Relaxed structures: amorphous SiO2/HfO2 with an oxide layer of 75% Ce and 25% Y

Each slab has the added oxide between SiO2 below and HfO2 above. Learned potentials melted, quenched and relaxed it. DFT then relaxed only its middle, for up to 12 steps.

A slab (Ce6Hf24O111Si24Y2), relaxed in r2SCAN:
167
Lattice="10.5 0 0 0 10.5 0 0 0 30" pbc="T T F"
O 3.287 2.171 5.521
O 3.533 9.895 5.465
O 1.272 0.677 5.554
O 3.229 7.18 5.814
O 9.991 2.781 5.908
O 2.45 4.68 6.032
Si 2.821 0.724 6.068
O 5.011 3.895 6.208
O 9.232 0.253 6.257
Si 0.002 1.269 6.315
O 7.404 2.807 6.364
Si 3.462 3.5 6.428
Si 3.416 8.642 6.495
Si 2.376 6.126 6.726
Si 8.826 3.444 6.836
O 8.62 5.064 6.934
O 0.836 6.633 6.888
Si 6.089 3.212 7.212
O 1.993 8.897 7.291
O 4.726 8.61 7.429
O 7.237 9.408 7.382
O 6.768 6.92 7.628
Si 8.752 9.887 7.557
O 3.221 0.674 7.674
O 9.786 8.64 7.729
Si 0.744 7.982 7.818
O 0.48 1.343 7.874
O 5.498 1.942 8.034
O 3.233 3.182 8.027
Si 6.188 8.374 8.046
Si 7.53 5.58 8.05
O 3.021 6.167 8.241
O 6.457 4.384 8.263
O 9.069 2.975 8.378
Si 3.953 1.817 8.576
O 8.807 0.345 8.876
Si 9.789 1.639 8.935
O 1.081 7.638 9.347
O 8.19 5.743 9.535
Si 2.449 6.82 9.64
O 6.092 8.336 9.671
O 3.95 1.498 10.109
O 3.602 7.823 10.132
O 10.454 1.933 10.385
O 1.966 5.817 10.785
Si 4.952 8.334 10.827
Si 7.588 5.722 11.03
O 5.993 5.388 11.085
O 2.568 10.11 11.343
Si 3.877 0.476 11.351
O 5.07 9.841 11.431
O 7.806 7.168 11.682
Si 0.153 2.414 11.948
O 8.232 4.643 12.036
O 9.789 8.86 11.985
O 1.063 3.791 12.064
O 3.756 4.822 12.225
Si 2.116 5.034 12.188
O 4.983 7.424 12.221
Si 5.08 5.744 12.382
O 9.108 2.382 12.51
O 4.136 1.465 12.582
Si 8.687 8.02 12.723
Y 0.987 9.834 12.651
O 0.907 1.388 12.891
O 6.433 2.838 13.02
Si 7.975 3.393 13.02
O 7.615 9.027 13.485
O 1.848 5.84 13.569
Si 5.071 2.174 13.665
O 5.72 5.586 13.858
O 9.278 7.031 13.892
Ce 5.837 8.936 14.436
O 5.605 0.899 14.597
O 4.071 3.065 14.562
O 8.37 3.77 14.564
O 1.271 9.115 14.709
O 4.322 7.532 15.257
Ce 2.073 7.14 15.356
O 7.024 7.33 15.747
Y 2.325 3.231 15.778
Hf 9.095 6.757 15.791
O 0.842 1.609 15.945
Ce 5.48 5.777 16.012
O 6.167 3.58 16.054
Si 7.805 3.564 16.07
O 0.423 6.107 16.15
O 9.263 8.679 16.457
O 6.07 9.69 16.462
Ce 0.531 10.262 16.539
Ce 5.528 1.362 16.741
O 8.194 5.031 16.749
O 3.234 5.257 16.66
O 8.129 2.155 16.789
O 3.432 1.79 16.944
O 1.991 8.525 17.166
Ce 7.617 8.829 17.943
O 6.474 6.669 18.314
O 9.47 0.206 18.52
O 6.797 0.467 18.481
O 1.731 3.524 18.459
O 1.652 0.206 18.623
O 9.164 7.017 18.585
O 4.232 0.108 18.693
O 4.261 3.553 18.736
O 6.921 3.564 18.713
O 3.837 7.114 18.71
O 9.442 3.646 18.775
Hf 2.994 5.184 18.756
Hf 2.919 8.976 18.885
Hf 2.886 1.863 19.007
Hf 8.216 1.922 18.962
Hf 8.04 5.292 18.971
O 1.308 5.619 19.842
O 6.564 8.79 19.925
Hf 0.346 3.69 20.129
Hf 5.398 7.053 20.112
O 1.338 8.66 20.057
Hf 0.18 0.1 20.164
Hf 5.594 0.114 20.22
Hf 10.421 7.19 20.205
Hf 5.596 3.581 20.26
O 1.389 1.916 20.417
O 6.728 1.834 20.518
O 6.655 5.398 20.491
O 4.16 1.825 20.645
O 9.412 1.801 20.641
O 4.092 5.32 20.583
O 9.369 5.375 20.667
O 4.142 8.869 20.652
O 9.403 8.921 20.686
O 0.035 0.102 22.316
O 5.284 0.112 22.301
O 0.037 3.604 22.318
O 5.285 3.609 22.302
O 0.037 7.106 22.319
O 5.286 7.111 22.298
O 2.757 0.106 22.497
O 8.009 0.115 22.508
O 2.759 3.609 22.5
O 8.011 3.612 22.507
O 2.756 7.109 22.495
O 8.013 7.114 22.507
Hf 3.876 1.858 22.783
Hf 9.127 1.862 22.802
Hf 3.875 5.361 22.782
Hf 9.128 5.362 22.803
Hf 3.875 8.859 22.78
Hf 9.127 8.864 22.801
Hf 1.295 0.105 23.895
Hf 6.536 0.114 23.89
Hf 1.296 3.606 23.897
Hf 6.537 3.613 23.89
Hf 1.295 7.107 23.897
Hf 6.537 7.114 23.887
O 0.005 1.856 24.271
O 2.446 1.855 24.314
O 5.246 1.865 24.258
O 7.687 1.865 24.325
O 0 5.354 24.275
O 2.443 5.36 24.315
O 5.244 5.366 24.256
O 7.685 5.364 24.319
O 0 8.862 24.274
O 2.444 8.854 24.315
O 5.245 8.863 24.254
O 7.684 8.865 24.32

A slab (Ce6Hf24O111Si24Y2), relaxed in r2SCAN:
167
Lattice="10.5 0 0 0 10.5 0 0 0 29" pbc="T T F"
O 6.418 1.572 5.107
O 6.151 4.342 5.133
O 4.098 6.416 5.108
O 1.29 6.825 5.152
O 8.534 3.008 5.279
O 9.166 7.465 5.252
O 7.341 9.453 5.413
O 0.769 2.7 5.678
Si 6.956 3.012 5.676
O 10.021 4.987 5.741
Si 5.498 5.743 5.74
O 6.619 6.899 5.684
O 4.811 10.078 5.672
Si 2.75 7.057 5.847
Si 6.309 0.128 5.866
Si 10.364 6.546 5.882
Si 7.791 7.989 5.966
O 2.642 0.963 6.137
Si 9.867 3.431 6.087
O 2.774 8.665 6.078
Si 3.431 10.082 6.5
Si 2.055 2.389 6.635
O 3.116 3.634 6.655
O 5.06 5.32 7.246
O 2.64 6.227 7.24
O 6.863 2.955 7.309
O 6.517 0.387 7.451
O 10.346 6.828 7.493
Si 3.524 4.917 7.599
O 8.091 8.083 7.574
O 9.66 3.035 7.662
O 3.594 10.123 8.107
O 1.585 2.335 8.193
Si 6.589 1.735 8.336
Si 9.029 7.041 8.413
O 8.13 5.674 8.587
Si 0.223 2.922 8.886
O 3.312 4.507 9.125
O 5.259 1.997 9.155
O 7.783 1.34 9.358
Si 3.446 9.857 9.677
O 0.318 4.216 9.834
O 5.77 4.719 9.806
Si 7.14 5.592 9.929
O 9.527 7.368 9.931
O 10.233 1.856 9.983
O 4.539 8.747 10.038
O 1.936 9.463 10.063
O 9.811 9.959 10.215
Si 9.018 0.872 10.255
O 6.57 7.092 10.315
Si 4.276 4.647 10.422
O 3.674 0.685 10.658
Si 4.856 1.813 10.679
O 8.019 4.905 11.039
Si 5.731 8.241 11.066
Si 0.691 9.745 11.074
O 4.229 3.186 11.232
O 6.77 9.493 11.275
O 3.75 5.803 11.355
Si 0.347 4.228 11.494
Si 9.925 7.14 11.507
O 8.442 0.922 11.794
O 5.893 1.39 11.812
O 0.404 5.839 11.755
O 1.732 3.481 11.902
O 0.556 8.322 11.856
Si 6.977 0.255 12.243
O 0.985 0.412 12.169
O 9.744 3.537 12.499
O 4.971 7.99 12.453
O 8.783 7.15 12.607
Ce 2.934 7.257 12.739
Ce 2.655 1.917 12.904
Y 8.097 5.147 13.139
O 7.061 0.105 13.806
Ce 9.769 1.516 13.771
O 6.051 4.968 13.754
O 2.305 5.924 14.073
O 1.227 2.238 14.396
O 2.899 8.515 14.592
O 3.632 1.105 14.662
O 8.334 2.402 15.105
O 9.458 10.422 15.084
Si 5.33 5.098 15.163
O 8.884 5.309 15.261
O 3.946 4.247 15.383
O 4.926 6.647 15.609
Hf 3.439 9.878 15.816
O 0.727 7.484 16.011
Ce 7.492 10.392 15.961
Ce 2.549 6.213 16.179
O 7.443 8.12 16.204
O 5.46 9.763 16.163
Y 2.684 2.595 16.266
O 6.385 4.572 16.335
Ce 9.347 7.139 16.365
Hf 8.337 3.763 16.519
O 1.399 4.322 16.637
O 1.92 0.381 16.726
Hf 5.665 7.752 17.34
O 3.697 8.683 17.592
O 9.635 2.651 17.837
O 7.091 2.791 17.849
O 9.133 9.979 17.792
O 4.202 2.896 17.932
O 9.265 5.335 17.858
O 4.232 5.879 17.979
Hf 0.387 0.538 18.202
Hf 5.707 4.306 18.356
O 6.739 6.274 18.395
O 1.57 2.257 18.485
Hf 0.555 4.239 18.498
O 1.504 6.201 18.457
O 6.511 8.959 18.683
O 1.452 9.764 19.226
Hf 3.329 9.465 19.502
Hf 8.233 2.442 19.579
Hf 3.199 2.595 19.637
Hf 3.072 5.924 19.631
Hf 8.286 5.864 19.642
Hf 8.124 9.646 19.577
O 7.153 0.857 19.832
O 7.069 4.19 19.895
O 4.045 0.752 20.009
O 9.75 0.839 19.998
O 1.935 4.217 19.965
O 9.054 7.729 19.953
O 4.424 4.28 20.091
O 9.647 4.256 20.11
O 4.039 7.7 20.128
O 3.125 2.501 21.748
O 3.125 6.003 21.748
O 3.125 9.501 21.748
O 8.374 2.501 21.751
O 8.374 6.001 21.75
O 8.375 9.499 21.75
O 5.654 2.5 21.946
O 0.402 5.997 21.949
O 5.654 5.999 21.945
O 0.403 9.498 21.948
O 5.653 9.5 21.945
O 0.402 2.498 21.951
Hf 9.792 0.746 22.235
Hf 4.542 0.751 22.233
Hf 9.79 4.247 22.236
Hf 4.542 4.25 22.231
Hf 4.541 7.75 22.231
Hf 9.79 7.747 22.236
Hf 1.878 2.497 23.335
Hf 7.127 2.498 23.336
Hf 1.878 5.997 23.335
Hf 7.128 5.999 23.336
Hf 1.879 9.496 23.334
Hf 7.126 9.499 23.335
O 3.175 0.749 23.705
O 8.424 0.748 23.708
O 3.173 4.249 23.704
O 8.423 4.25 23.709
O 3.175 7.75 23.707
O 8.424 7.75 23.71
O 0.733 0.746 23.761
O 5.982 0.75 23.758
O 0.733 4.248 23.763
O 5.982 4.251 23.759
O 0.734 7.747 23.76
O 5.983 7.75 23.757

A slab (Ce6Hf24O111Si24Y2), relaxed in r2SCAN:
167
Lattice="10.5 0 0 0 10.5 0 0 0 29" pbc="T T F"
O 2.559 4.74 5.039
O 5.259 4.156 5.109
O 4.433 6.752 5.053
O 10.474 4.151 5.376
Si 4.066 5.213 5.487
O 2.59 8.597 5.485
O 5.133 9.379 5.549
O 5.955 1.586 5.593
O 7.864 3.404 5.786
O 10.284 9.016 5.764
Si 4.122 8.143 5.892
Si 6.244 3.152 5.973
Si 1.242 4.993 5.99
O 0.971 6.608 6.022
O 7.634 10.082 6.05
Si 6.064 0.06 6.207
Si 1.165 8.214 6.193
Si 9.262 3.897 6.451
Si 8.955 9.348 6.689
O 3.843 5.244 7.086
O 9.126 5.378 7.093
O 8.441 7.936 7.263
O 5.896 3.523 7.519
O 1.379 4.453 7.542
O 4.256 7.725 7.49
O 5.434 0.229 7.707
O 9.848 2.943 7.665
O 1.408 8.662 7.726
O 6.817 6.023 7.866
Si 8.358 6.497 7.943
O 9.446 10.3 7.903
Si 3.867 6.323 8.28
Si 0.545 3.571 8.64
Si 6.134 4.733 8.58
O 2.451 6.652 9.026
Si 5.334 0.832 9.174
Si 1.66 8.111 9.214
O 1.601 2.493 9.278
O 4.854 5.512 9.318
O 4.131 1.878 9.353
O 6.742 1.579 9.52
Si 9.726 9.732 9.459
O 8.454 6.606 9.563
O 0.065 8.29 9.636
O 6.976 4.191 9.838
O 8.224 9.214 9.904
O 10.416 4.276 9.95
O 2.487 8.976 10.232
O 5.185 10.072 10.172
Si 2.862 2.262 10.316
Si 7.168 2.75 10.517
O 10.186 0.212 10.613
Si 8.066 7.785 10.607
O 8.691 2.568 10.998
O 6.53 8.03 11.232
O 3.147 3.556 11.27
Si 9.931 3.595 11.347
O 2.714 1.078 11.449
Si 5.913 9.521 11.472
O 6.271 2.744 11.891
O 8.986 7.454 11.891
O 6.933 0.183 12.054
O 3.432 6.926 12.062
O 9.423 4.816 12.239
O 0.35 2.648 12.252
Ce 4.547 5.442 12.344
Y 2.416 9.15 12.313
Y 9.578 0.587 12.658
O 4.783 9.411 12.677
Si 8.744 6.127 12.816
Si 6.606 1.556 12.959
O 7.172 5.986 13.096
Ce 2.346 2.312 13.296
O 1.006 0.096 13.385
O 5.242 1.288 13.774
O 3.622 4.134 13.83
O 7.9 1.757 13.853
O 1.396 7.922 13.986
Si 4.776 10.265 14.136
O 9.479 6.541 14.216
O 8.317 9.48 14.206
O 3.236 10.409 14.455
O 4.796 6.382 14.58
Si 0.463 6.921 14.846
Ce 7.068 7.633 14.832
O 1.362 2.697 15.098
O 5.741 9.574 15.126
O 1.144 5.512 15.308
O 10.086 0.471 15.565
Ce 1.29 9.998 15.62
Ce 3.702 5.12 15.788
Ce 7.964 0.263 15.905
O 0.086 7.898 16.122
O 7.175 6.369 16.392
Hf 0.325 3.813 16.503
O 4.337 3.369 16.562
O 7.605 8.827 16.696
O 9.298 2.717 17.102
O 10.019 5.438 17.549
O 2.133 0.757 17.594
O 2.06 8.686 17.726
O 1.783 3.499 17.794
O 5.264 1.038 17.881
O 2.164 6.139 17.925
O 5.186 8.68 17.926
O 8.806 0.29 18.02
Hf 3.592 2.133 17.999
O 5.137 6.061 17.994
Hf 0.389 7.349 18.056
Hf 6.863 7.498 18.072
Hf 3.623 7.572 18.535
O 8.893 7.494 18.673
Hf 8.933 2.172 19.011
O 7.446 3.816 19.121
Hf 1.869 10.227 19.35
O 3.822 3.716 19.358
Hf 1.895 4.757 19.436
Hf 8.978 5.293 19.352
Hf 5.391 10.249 19.376
Hf 5.579 4.747 19.471
O 0.302 8.896 19.471
O 10.236 3.699 19.578
O 6.993 8.974 19.623
Hf 8.89 9.621 19.604
O 3.57 9.077 19.82
O 0.003 0.958 19.896
O 3.538 1.082 19.87
O 0.348 6.201 19.913
O 7.041 6.22 19.863
O 7.312 1.064 19.951
O 3.577 6.187 20.011
O 1.892 5.074 21.557
O 5.394 5.074 21.557
O 8.895 5.074 21.555
O 1.894 10.323 21.558
O 5.392 10.323 21.558
O 8.895 10.323 21.559
O 1.892 7.6 21.748
O 1.893 2.348 21.75
O 5.394 2.349 21.753
O 8.891 2.349 21.75
O 5.393 7.6 21.752
O 8.893 7.6 21.75
Hf 0.141 1.234 22.04
Hf 3.643 1.234 22.041
Hf 7.142 1.234 22.041
Hf 0.142 6.484 22.039
Hf 3.642 6.485 22.039
Hf 7.142 6.485 22.039
Hf 1.893 3.82 23.14
Hf 5.394 3.821 23.14
Hf 8.893 3.821 23.14
Hf 1.893 9.07 23.141
Hf 5.394 9.07 23.142
Hf 8.894 9.07 23.142
O 0.142 5.115 23.513
O 3.642 5.114 23.513
O 7.145 5.114 23.513
O 0.144 10.365 23.515
O 3.643 10.364 23.516
O 7.143 10.363 23.515
O 0.142 2.673 23.563
O 3.643 2.673 23.566
O 7.142 2.672 23.568
O 0.143 7.922 23.564
O 3.642 7.922 23.565
O 7.144 7.922 23.567

A slab (Ce6Hf24O111Si24Y2), relaxed in r2SCAN:
167
Lattice="10.5 0 0 0 10.5 0 0 0 29" pbc="T T F"
O 8.712 0.802 5.023
O 0.924 1.578 5.138
O 3.571 0.845 5.19
O 3.072 6.178 5.179
O 9.361 3.34 5.265
O 2.744 3.464 5.279
O 6.132 10.405 5.421
O 8.337 8.736 5.465
Si 9.87 1.815 5.603
O 0.664 5.128 5.586
O 4.128 8.732 5.649
Si 2.43 1.911 5.707
O 8.807 6.131 5.675
Si 2.249 4.91 5.827
Si 7.721 10.218 5.767
Si 4.583 10.281 5.948
Si 9.651 4.77 6.009
Si 3.612 7.319 6.235
Si 8.448 7.494 6.505
O 4.711 6.505 7.114
O 9.931 1.533 7.207
O 7.008 7.413 7.199
O 2.352 7.602 7.245
O 2.51 1.845 7.334
O 7.852 10.403 7.379
O 2.392 4.998 7.452
O 4.439 0.126 7.551
O 9.295 4.494 7.582
O 9.434 7.773 7.783
O 7.606 2.42 7.875
O 6.715 4.896 7.963
Si 6.062 6.389 7.974
Si 8.604 1.15 8.06
Si 7.96 3.932 8.334
Si 2.115 6.365 8.284
Si 3.667 1.329 8.353
O 4.771 2.489 8.729
O 0.628 6.2 8.923
Si 9.898 7.279 9.233
O 8.988 0.687 9.541
O 5.768 6.88 9.476
O 3.083 6.589 9.577
O 3.142 0.665 9.734
O 8.513 3.77 9.832
O 2.391 3.596 9.885
Si 4.002 3.349 10.046
O 8.747 6.504 10.008
Ce 0.17 3.937 10.17
O 0.092 8.413 10.155
O 4.753 4.738 10.372
Si 4.489 6.349 10.368
O 5.503 0.117 10.874
Si 4.043 0.778 11.112
Si 9.255 0.935 11.116
O 10.351 2.102 11.224
O 4.228 2.383 11.345
O 7.397 8.918 11.377
O 4.74 7.066 11.766
Si 0.022 8.672 11.766
O 7.821 1.012 11.888
Ce 7.612 6.892 11.884
O 10.028 10.229 11.907
Si 6.709 10.283 11.915
O 10.058 4.717 12.001
O 3.316 0.061 12.33
O 9.595 7.609 12.547
O 1.376 8.713 12.621
Y 4.13 8.436 13.422
O 6.119 10.121 13.415
Si 10.017 4.205 13.545
Ce 1.46 0.587 13.586
O 0.364 2.795 13.832
O 7.118 7.306 13.855
O 2.729 6.8 14.079
O 8.584 4.31 14.235
O 0.555 5.163 14.354
Ce 1.016 7.436 14.633
O 2.678 9.566 14.65
O 2.649 1.765 15.098
O 4.943 7.307 15.212
O 0.297 0.094 15.322
O 3.436 4.177 15.255
Ce 6.973 0.729 15.352
Hf 1.541 3.567 15.399
Si 6.55 7.279 15.398
O 6.295 2.924 15.466
O 8.712 2.059 15.871
O 5.14 0.691 16.095
O 7.125 5.958 16.136
Hf 4.437 2.739 16.223
Hf 7.889 4.085 16.214
O 6.88 8.684 16.19
O 1.951 7.916 16.479
O 1.469 5.099 16.647
Y 3.592 6.103 16.626
Ce 2.344 10.127 16.693
O 0.949 2.217 17.098
Hf 9.746 0.967 17.195
O 7.944 0.148 17.576
O 4.648 4.225 17.641
O 9.44 4.444 17.637
O 3.36 1.984 17.814
O 0.287 9.818 17.848
O 7.111 3.525 18.043
Hf 5.943 9.121 18.001
O 3.922 9.8 17.951
O 4.899 7.398 18.093
Si 1.88 2.303 18.496
Hf 0.719 5.388 18.462
O 10.186 7.319 18.487
O 2.498 6.18 18.666
O 5.912 0.421 19.028
Si 0.428 8.72 19.048
O 9.408 1.764 19.094
O 1.416 3.647 19.198
O 1.884 0.978 19.411
Hf 5.57 3.962 19.424
O 7.33 8.639 19.371
Hf 8.611 3.792 19.49
O 1.937 8.587 19.543
Hf 3.882 0.49 19.704
Hf 7.761 0.614 19.743
O 7.368 5.446 19.724
Hf 3.662 7.342 19.732
Hf 8.505 7.113 19.819
O 4.606 2.305 20.209
O 9.924 5.431 20.18
O 4.713 5.607 20.237
O 9.845 9.053 20.224
O 7.234 2.432 20.251
O 4.623 9.111 20.276
O 8.691 0.348 21.86
O 3.439 0.354 21.862
O 3.439 3.841 21.853
O 8.694 3.859 21.852
O 3.445 7.33 21.859
O 8.697 7.359 21.851
O 5.968 3.85 22.04
O 5.97 7.347 22.042
O 0.717 0.35 22.067
O 5.963 0.351 22.056
O 0.716 3.852 22.054
O 0.724 7.353 22.051
Hf 4.848 2.102 22.342
Hf 10.105 2.102 22.345
Hf 4.848 5.597 22.337
Hf 10.104 5.605 22.338
Hf 4.856 9.096 22.34
Hf 10.104 9.1 22.349
Hf 2.189 0.348 23.45
Hf 7.436 0.352 23.441
Hf 2.188 3.848 23.441
Hf 7.433 3.854 23.433
Hf 2.188 7.344 23.443
Hf 7.438 7.35 23.433
O 3.478 2.101 23.819
O 8.724 2.109 23.807
O 3.478 5.588 23.813
O 8.725 5.609 23.803
O 3.48 9.092 23.807
O 8.728 9.101 23.816
O 1.037 2.103 23.875
O 6.285 2.107 23.866
O 1.035 5.603 23.871
O 6.283 5.601 23.862
O 1.04 9.095 23.88
O 6.289 9.098 23.864

A slab (Ce6Hf24O111Si24Y2), relaxed in r2SCAN:
167
Lattice="10.5 0 0 0 10.5 0 0 0 29" pbc="T T F"
O 4.519 5.859 5.018
O 4.384 8.617 5.119
O 6.736 7.377 5.157
O 4.951 3.143 5.352
O 8.844 5.83 5.495
Si 5.155 7.275 5.54
O 5.227 0.574 5.554
O 8.979 3.137 5.694
O 2.621 10.382 5.806
O 0.638 4.596 5.951
Si 4.517 4.554 6.009
Si 4.161 9.939 6.026
Si 8.043 7.101 6.091
O 8.569 0.456 6.2
Si 9.541 4.578 6.21
O 9.036 8.365 6.153
O 1.422 2.11 6.261
Si 5.426 1.963 6.369
Si 8.461 1.982 6.716
O 3.075 4.313 6.702
Si 1.598 0.597 6.842
Si 1.624 3.633 6.816
O 6.899 2.22 6.935
Si 9.264 9.726 6.99
O 0.322 10.137 7.035
O 5.689 4.797 7.115
O 5.017 7.252 7.167
O 7.51 6.721 7.589
O 4.508 1.939 7.723
O 4.37 9.854 7.665
O 9.303 4.631 7.844
Si 6.006 6.187 7.888
O 9.339 2.092 8.097
O 2.257 0.732 8.32
O 1.1 3.578 8.369
Si 3.866 0.668 8.507
O 8.564 9.489 8.457
Si 10.008 3.449 8.729
O 5.67 5.908 9.434
Si 9.289 9.714 9.931
O 4.384 0.569 9.998
O 0.106 8.777 10.031
O 9.523 3.406 10.269
O 9.822 0.699 10.369
O 7.408 1.608 10.447
O 4.131 3.791 10.453
Si 5.208 5.012 10.696
Si 8.901 1.936 10.897
O 8.231 9.303 11.153
Ce 5.989 0.162 11.316
O 1.982 7.335 11.391
Si 0.953 8.543 11.407
O 6.466 4.496 11.581
O 5.178 8.723 11.703
Si 3.285 3.278 11.79
O 1.969 9.754 11.835
O 2.776 1.743 11.896
O 2.012 4.309 11.888
O 4.538 5.976 11.864
O 8.3 6.778 11.86
Y 8.628 4.736 12.182
O 9.05 2.381 12.436
Si 8.671 8.212 12.389
O 10.299 8.43 12.587
Ce 3.652 7.918 12.74
Si 2.366 0.485 12.877
O 4.307 3.451 13.027
O 6.074 0.903 13.213
Si 1.45 4.902 13.298
O 10.376 5.159 13.364
Hf 5.432 5.026 13.489
O 3.606 10.274 13.682
O 1.142 0.781 13.83
O 8.011 8.54 13.828
O 2.163 6.249 13.909
O 7.347 4.632 14.081
Y 9.905 1.819 14.332
O 1.792 3.659 14.336
O 5.126 6.893 14.359
O 8.482 0.416 14.856
Ce 5.274 0.884 15.116
O 4.284 4.693 15.211
Si 8.17 9.389 15.242
Si 3.009 3.644 15.436
O 6.415 2.605 15.453
Si 7.459 3.842 15.529
O 3.538 2.135 15.592
Ce 0.583 7.061 15.576
O 9.001 3.349 15.693
O 6.697 9.342 16.011
O 2.842 7.729 16.076
O 9.482 8.793 16.092
Hf 4.419 6.563 16.223
O 10.11 5.715 16.421
O 2.321 4.455 16.667
O 6.891 4.841 16.674
O 4.703 0.084 17.672
Ce 9.831 3.831 17.85
O 4.867 7.889 17.817
O 0.914 7.813 17.931
Ce 2.803 9.359 17.889
O 0.918 10.409 17.898
O 4.483 5.401 17.96
O 8.159 10.482 18.028
O 1.173 2.564 18.104
O 7.85 2.642 18.118
O 7.992 7.946 18.15
Hf 6.428 9.36 18.151
O 4.582 2.902 18.293
Hf 9.739 9.186 18.27
Hf 6.338 4.026 18.493
Hf 2.745 4.035 18.609
O 0.837 5.044 18.871
O 8.469 5.044 18.941
O 2.868 0.235 19.604
Hf 1.012 1.272 19.621
Hf 8.091 1.335 19.634
Hf 4.596 1.372 19.596
Hf 4.591 6.718 19.597
O 6.281 0.214 19.713
Hf 7.916 6.737 19.7
Hf 1.213 6.764 19.675
O 9.83 0.039 19.866
O 6.204 5.518 19.854
O 2.862 8.055 19.902
O 2.945 5.549 19.963
O 9.83 7.754 20.031
O 9.816 2.609 20.05
O 6.242 8.068 20.055
O 2.779 2.683 20.166
O 6.344 2.72 20.167
O 1.068 6.827 21.75
O 1.072 1.571 21.774
O 4.564 1.569 21.776
O 8.059 1.569 21.776
O 4.561 6.823 21.754
O 8.06 6.824 21.75
O 1.071 9.354 21.948
O 8.068 9.353 21.948
O 1.068 4.098 21.959
O 4.564 4.096 21.97
O 8.064 4.095 21.965
O 4.573 9.352 21.951
Hf 2.82 8.235 22.229
Hf 6.319 8.234 22.232
Hf 9.819 8.238 22.228
Hf 2.815 2.98 22.262
Hf 6.313 2.982 22.263
Hf 9.817 2.983 22.257
Hf 1.067 5.576 23.338
Hf 4.564 5.576 23.346
Hf 8.066 5.575 23.34
Hf 1.071 0.314 23.352
Hf 4.571 0.314 23.355
Hf 8.069 0.313 23.354
O 2.818 1.608 23.736
O 6.313 1.61 23.737
O 9.818 1.609 23.727
O 2.813 6.867 23.707
O 6.313 6.868 23.708
O 9.815 6.868 23.7
O 2.812 4.425 23.782
O 6.316 4.428 23.78
O 9.818 4.428 23.774
O 2.822 9.664 23.766
O 6.323 9.665 23.771
O 9.82 9.665 23.766
